Relaxed structures: Im-3m Li(100) on P6/mmm LaZn5(11-21)

4 cells of Li(100) on 1 of LaZn5(11-21), with [010] along [1-213]; the film is strained by +1.4% and −4.6% in the plane and +3.7% along its normal. The learned potential PET-MAD placed the film on the substrate, for up to three pairs of terminations. DFT then relaxed up to 6 Å on each side of the interface, with the rest of the substrate held and the rest of the film rigid, and the same atoms of each slab alone.

The interface (La6Li28Zn30), relaxed in r2SCAN+rVV10:
64
Lattice="6.8383 0 0 -0.4188 6.8255 0 0 0 38.4" pbc="T T F"
Zn 3.077 1.483 7.261
Zn 5.119 3.65 7.256
Zn 0.629 2.509 7.426
La 0.441 6.009 7.361
Zn 3.943 6.038 7.427
Zn 2.797 3.796 8.395
Zn 1.721 1.544 9.605
La 5.131 1.602 9.573
Zn 0.475 3.886 9.649
Zn 4.979 5.005 9.605
Zn 2.562 6.107 9.647
Zn 0.218 6.223 10.748
Zn 2.782 0.602 11.87
Zn 0.425 1.75 11.853
La 2.597 3.989 11.871
Zn 5.984 4.008 11.87
Zn 4.696 6.288 11.856
Zn 4.908 1.816 12.972
Zn 2.559 1.881 14.108
Zn 0.209 3.019 14.108
Zn 4.699 4.156 14.108
La 0 6.432 14.108
Zn 3.419 6.432 14.108
Zn 2.34 4.232 15.252
Zn 2.126 6.612 16.344
Zn 1.231 2.045 16.372
La 4.698 2.012 16.361
Zn -0.054 4.3 16.355
Zn 4.459 5.46 16.395
Zn -0.239 6.642 17.483
La 2.116 4.454 18.512
Zn 2.329 1.102 18.583
Zn 5.487 4.438 18.66
Zn -0.034 2.061 18.79
Zn 4.333 6.737 18.842
Zn 4.37 2.317 19.626
Li -0.318 6.65 20.316
Li 2.571 6.821 20.884
Li 2.144 2.498 20.964
Li 6.42 3.353 20.98
Li 4.245 4.718 21.396
Li 4.865 1.357 22.177
Li 1.153 4.914 22.533
Li 1.003 1.167 22.945
Li 3.065 3.109 23.842
Li 5.725 6.112 23.915
Li 6.202 3.122 24.111
Li 2.787 6.495 24.076
Li 1.247 1.304 25.871
Li 4.667 1.304 25.871
Li 1.038 4.716 25.871
Li 4.457 4.716 25.871
Li 2.85 3.014 27.62
Li 6.269 3.014 27.62
Li 2.641 6.427 27.62
Li 6.06 6.427 27.62
Li 1.245 1.315 29.377
Li 4.664 1.315 29.377
Li 1.036 4.728 29.377
Li 4.455 4.728 29.377
Li 2.848 3.025 31.283
Li 6.267 3.025 31.283
Li 2.639 6.438 31.283
Li 6.058 6.438 31.283

The strained slab of Im-3m Li(100) alone (Li28), relaxed in r2SCAN+rVV10:
28
Lattice="6.8383 0 0 -0.4188 6.8255 0 0 0 24" pbc="T T F"
Li 2.826 3.018 6.598
Li 6.238 3.014 6.597
Li 2.614 6.43 6.588
Li 6.034 6.433 6.598
Li 1.219 1.309 8.504
Li 4.635 1.305 8.503
Li 1.012 4.723 8.5
Li 4.429 4.723 8.496
Li 2.823 3.013 10.256
Li 6.242 3.012 10.254
Li 2.616 6.422 10.257
Li 6.029 6.42 10.255
Li 1.217 1.3 12
Li 4.637 1.3 12
Li 1.008 4.712 12
Li 4.427 4.712 12
Li 2.82 3.01 13.749
Li 6.239 3.01 13.749
Li 2.611 6.423 13.749
Li 6.03 6.423 13.749
Li 1.215 1.311 15.506
Li 4.634 1.311 15.506
Li 1.006 4.724 15.506
Li 4.425 4.724 15.506
Li 2.818 3.021 17.412
Li 6.237 3.021 17.412
Li 2.608 6.434 17.412
Li 6.028 6.434 17.412

The interface (La6Li28Zn30), relaxed in r2SCAN+rVV10:
64
Lattice="6.8383 0 0 -0.4188 6.8255 0 0 0 38.4" pbc="T T F"
Zn 2.89 3.696 7.212
Zn 1.786 1.58 7.942
La 5.145 1.587 7.883
Zn 0.421 3.9 7.87
Zn 4.94 4.93 7.941
Zn 2.548 6.157 7.868
Zn 0.221 6.219 9.003
Zn 2.808 0.614 10.189
Zn 0.418 1.73 10.176
La 2.544 4.04 10.248
Zn 5.973 3.982 10.188
Zn 4.717 6.297 10.177
Zn 4.915 1.808 11.305
Zn 2.559 1.881 12.437
Zn 0.209 3.019 12.437
Zn 4.699 4.156 12.437
La 0 6.432 12.437
Zn 3.419 6.432 12.437
Zn 2.349 4.222 13.572
Zn 1.29 2.021 14.697
La 4.681 2.029 14.658
Zn -0.008 4.287 14.718
Zn 4.482 5.415 14.697
Zn 2.141 6.572 14.718
Zn -0.232 6.652 15.823
Zn -0.023 2.207 16.904
Zn 4.217 6.715 16.905
Zn 2.303 1.053 16.989
La 2.14 4.42 16.975
Zn 5.511 4.464 16.99
Zn 4.445 2.253 18.005
La 6.793 0.046 19.102
Zn 3.356 0.026 19.16
Zn 6.603 3.476 19.161
Zn 2.232 2.367 19.47
Zn 4.197 4.457 19.468
Li 1.72 4.818 20.393
Li 4.61 2.1 20.654
Li 0.498 2.504 21.491
Li 3.957 6.182 21.487
Li 2.312 0.625 21.784
Li 5.939 4.485 21.781
Li 3.035 3.584 22.318
Li 6.547 0.279 22.883
Li 1.217 5.288 23.901
Li 4.72 2.001 23.968
Li 1.387 2.09 24.282
Li 4.42 5.323 24.28
Li 3.145 0.265 25.941
Li 6.564 0.265 25.941
Li 2.935 3.677 25.941
Li 6.354 3.677 25.941
Li 1.328 1.975 27.69
Li 4.747 1.975 27.69
Li 1.119 5.388 27.69
Li 4.538 5.388 27.69
Li 3.143 0.276 29.446
Li 6.562 0.276 29.446
Li 2.933 3.689 29.446
Li 6.352 3.689 29.446
Li 1.326 1.986 31.353
Li 4.745 1.986 31.353
Li 1.117 5.399 31.353
Li 4.536 5.399 31.353
